Relaxed point defects in CTa2B2 (R-3m)

Each is one defect in a periodic cell, named by the atoms that it adds and removes. Nearby atoms may have rearranged, and its site needn't be the most stable one. Unless it was free, the lattice is the bulk crystal's, which may come from another functional.

Cu in place of one Ta atom (B32C16CuTa31), relaxed in r2SCAN:
80
Lattice="6.1857 -3.5713 -5.9769 0 7.1427 -5.9769 6.1857 3.5713 5.9769" pbc="T T T"
C 6.189 3.573 -11.935
B 6.189 1.789 -8.978
B 4.644 4.465 -8.978
B 7.734 4.465 -8.978
B 6.189 3.573 -8.917
Ta 6.189 -0.026 -7.335
Ta 4.632 2.674 -7.29
Ta 7.746 2.674 -7.29
Ta 3.072 5.373 -7.335
Ta 6.189 5.371 -7.289
Ta 9.306 5.373 -7.335
C 4.645 -0.9 -5.975
C 6.189 1.72 -5.998
C 3.096 1.787 -5.968
C 9.282 1.787 -5.968
C 1.543 4.473 -5.975
C 4.584 4.5 -5.998
C 7.794 4.5 -5.998
C 6.189 7.145 -5.968
Cu 6.189 3.573 -5.135
Ta 6.189 -1.777 -4.624
Ta 4.666 0.898 -4.637
Ta 7.712 0.897 -4.637
Ta 3.11 3.592 -4.637
Ta 9.268 3.592 -4.637
Ta 1.555 6.248 -4.624
Ta 4.633 6.23 -4.637
Ta 7.745 6.23 -4.637
Ta 10.823 6.248 -4.624
B 3.107 0.016 -3.012
B 6.189 0.012 -2.988
B 9.271 0.016 -3.012
B 3.117 1.799 -2.951
B 6.189 1.809 -2.953
B 9.261 1.8 -2.951
B 1.567 2.682 -3.012
B 4.676 2.7 -3.031
B 7.702 2.7 -3.031
B 10.81 2.682 -3.012
B 4.661 4.455 -2.953
B 7.716 4.455 -2.953
B 6.189 5.32 -3.031
B 3.105 5.354 -2.988
B 9.273 5.354 -2.988
B 6.189 7.12 -2.951
B 4.65 8.021 -3.012
B 7.728 8.021 -3.012
B 4.647 -0.886 -2.95
B 7.731 -0.886 -2.95
B 1.556 4.467 -2.95
B 10.821 4.467 -2.95
B 3.098 7.138 -2.95
B 9.28 7.138 -2.95
Ta 1.531 0.884 -1.351
Ta 10.847 0.884 -1.351
Ta 6.189 8.951 -1.351
Ta 4.627 0.897 -1.324
Ta 7.751 0.897 -1.324
Ta 3.09 3.558 -1.324
Ta 6.189 3.573 -1.293
Ta 9.288 3.558 -1.324
Ta 4.652 6.264 -1.324
Ta 7.725 6.264 -1.324
C 3.087 0.004 0.002
C 9.291 0.004 0.002
C 1.547 2.671 0.002
C 4.635 2.676 0.017
C 7.743 2.676 0.017
C 6.189 5.368 0.017
C 4.649 8.044 0.002
Ta 3.102 1.791 1.371
Ta 6.189 1.784 1.361
Ta 9.276 1.791 1.371
Ta 4.639 4.468 1.361
Ta 7.738 4.468 1.361
Ta 6.189 7.138 1.371
B 4.642 2.68 3.007
B 7.736 2.68 3.007
B 6.189 3.573 2.957
B 6.189 5.359 3.007

Cu in place of one B atom (B31C16CuTa32), relaxed in r2SCAN:
80
Lattice="6.1857 -3.5713 -5.9769 0 7.1427 -5.9769 6.1857 3.5713 5.9769" pbc="T T T"
B 6.189 1.656 -9.02
B 4.529 4.531 -9.02
B 7.849 4.532 -9.02
Cu 6.189 3.573 -8.908
Ta 6.189 -0.016 -7.329
Ta 3.081 5.368 -7.329
Ta 9.297 5.368 -7.329
Ta 4.582 2.646 -7.234
Ta 7.795 2.646 -7.234
Ta 6.189 5.427 -7.234
C 6.189 1.783 -5.976
C 4.639 4.468 -5.976
C 7.739 4.468 -5.976
Ta 6.189 -1.733 -4.689
Ta 1.594 6.226 -4.689
Ta 10.784 6.226 -4.689
Ta 4.642 0.898 -4.627
Ta 7.736 0.898 -4.627
Ta 3.099 3.571 -4.627
Ta 6.189 3.573 -4.629
Ta 9.279 3.571 -4.627
Ta 7.732 6.25 -4.627
Ta 4.646 6.25 -4.627
B 4.631 -0.879 -2.961
B 7.747 -0.88 -2.961
B 3.092 0.01 -3.008
B 6.189 -0.01 -3.004
B 9.286 0.01 -3.008
B 3.096 1.788 -2.969
B 6.189 1.783 -2.969
B 9.281 1.788 -2.969
B 1.554 2.673 -3.008
B 4.643 2.681 -3.008
B 7.735 2.681 -3.008
B 10.823 2.673 -3.008
B 1.554 4.45 -2.961
B 4.639 4.468 -2.969
B 7.739 4.468 -2.969
B 10.824 4.45 -2.961
B 3.086 5.364 -3.004
B 6.189 5.358 -3.008
B 9.292 5.364 -3.004
B 3.112 7.149 -2.961
B 6.189 7.144 -2.969
B 9.266 7.148 -2.961
B 4.651 8.037 -3.008
B 7.726 8.037 -3.008
Ta 4.633 0.914 -1.35
Ta 7.745 0.914 -1.35
Ta 3.108 3.555 -1.35
Ta 6.189 3.573 -1.363
Ta 9.27 3.555 -1.35
Ta 4.664 6.25 -1.35
Ta 7.714 6.25 -1.35
Ta 1.546 0.893 -1.341
Ta 10.831 0.893 -1.342
Ta 6.189 8.934 -1.342
C 0.003 0.002 -0.003
C 3.105 0.013 -0.002
C 6.189 0.031 0.016
C 9.272 0.013 -0.002
C 1.564 2.683 -0.002
C 4.663 2.692 -0.007
C 7.715 2.692 -0.007
C 10.814 2.683 -0.002
C 3.121 5.344 0.016
C 6.189 5.335 -0.007
C 9.256 5.344 0.017
C 4.647 8.024 -0.002
C 7.73 8.024 -0.002
Ta 3.137 1.811 1.336
Ta 9.241 1.811 1.336
Ta 6.189 7.097 1.336
Ta 6.189 1.791 1.357
Ta 4.645 4.465 1.357
Ta 7.733 4.464 1.357
B 4.641 2.68 3.011
B 7.736 2.68 3.011
B 6.189 3.573 2.966
B 6.189 5.36 3.011

Cu in place of one C atom (B32C15CuTa32), relaxed in r2SCAN:
80
Lattice="6.1857 -3.5713 -5.9769 0 7.1427 -5.9769 6.1857 3.5713 5.9769" pbc="T T T"
B 6.186 1.785 -8.999
B 6.186 3.571 -9.016
B 4.639 4.464 -8.999
B 7.732 4.464 -8.999
Ta 6.186 0.002 -7.316
Ta 4.648 2.683 -7.348
Ta 7.724 2.683 -7.348
Ta 6.186 5.347 -7.348
Ta 3.095 5.356 -7.316
Ta 9.277 5.356 -7.316
C 4.628 -0.874 -5.977
C 3.093 1.786 -5.977
C 6.186 1.795 -5.985
C 1.558 4.445 -5.977
C 4.647 4.46 -5.985
C 7.724 4.46 -5.985
Ta 6.186 -1.639 -4.569
Ta 4.636 0.909 -4.635
Ta 7.735 0.909 -4.635
Ta 3.106 3.561 -4.635
Ta 6.186 3.571 -4.628
Ta 9.266 3.561 -4.635
Ta 1.673 6.177 -4.569
Ta 4.655 6.244 -4.635
Ta 7.716 6.244 -4.635
Ta 10.698 6.177 -4.569
B 4.629 -0.889 -2.952
B 7.743 -0.889 -2.952
B 3.102 -0.007 -3.025
B 6.186 0.015 -2.988
B 9.27 -0.007 -3.025
B 3.106 1.793 -2.989
B 6.186 1.791 -2.968
B 9.266 1.793 -2.989
B 1.544 2.69 -3.025
B 4.644 2.681 -3.009
B 7.728 2.681 -3.009
B 10.827 2.69 -3.025
B 1.544 4.453 -2.952
B 4.644 4.462 -2.968
B 7.728 4.462 -2.968
B 10.827 4.453 -2.952
B 3.106 5.35 -2.988
B 9.266 5.35 -2.988
B 6.186 5.352 -3.009
B 6.186 7.128 -2.989
B 3.102 7.15 -2.952
B 9.27 7.15 -2.952
B 4.629 8.032 -3.025
B 7.743 8.032 -3.025
Ta 1.673 0.966 -1.408
Ta 10.698 0.966 -1.408
Ta 6.186 8.782 -1.408
Ta 4.655 0.899 -1.342
Ta 7.716 0.899 -1.342
Ta 3.106 3.582 -1.342
Ta 6.186 3.571 -1.349
Ta 9.266 3.582 -1.342
Ta 4.636 6.233 -1.342
Ta 7.735 6.233 -1.342
Cu 0 0 0
C 3.115 0 0
C 6.186 0 0
C 9.256 0 0
C 1.558 2.698 0
C 4.647 2.683 0.009
C 7.724 2.683 0.009
C 6.186 5.348 0.009
C 3.093 5.357 0
C 4.628 8.016 0
Ta 3.095 1.787 1.339
Ta 9.277 1.787 1.339
Ta 6.186 7.14 1.339
Ta 6.186 1.795 1.371
Ta 4.648 4.459 1.371
Ta 7.724 4.459 1.371
B 4.639 2.678 3.023
B 7.732 2.678 3.023
B 6.186 3.571 3.039
B 6.186 5.357 3.023
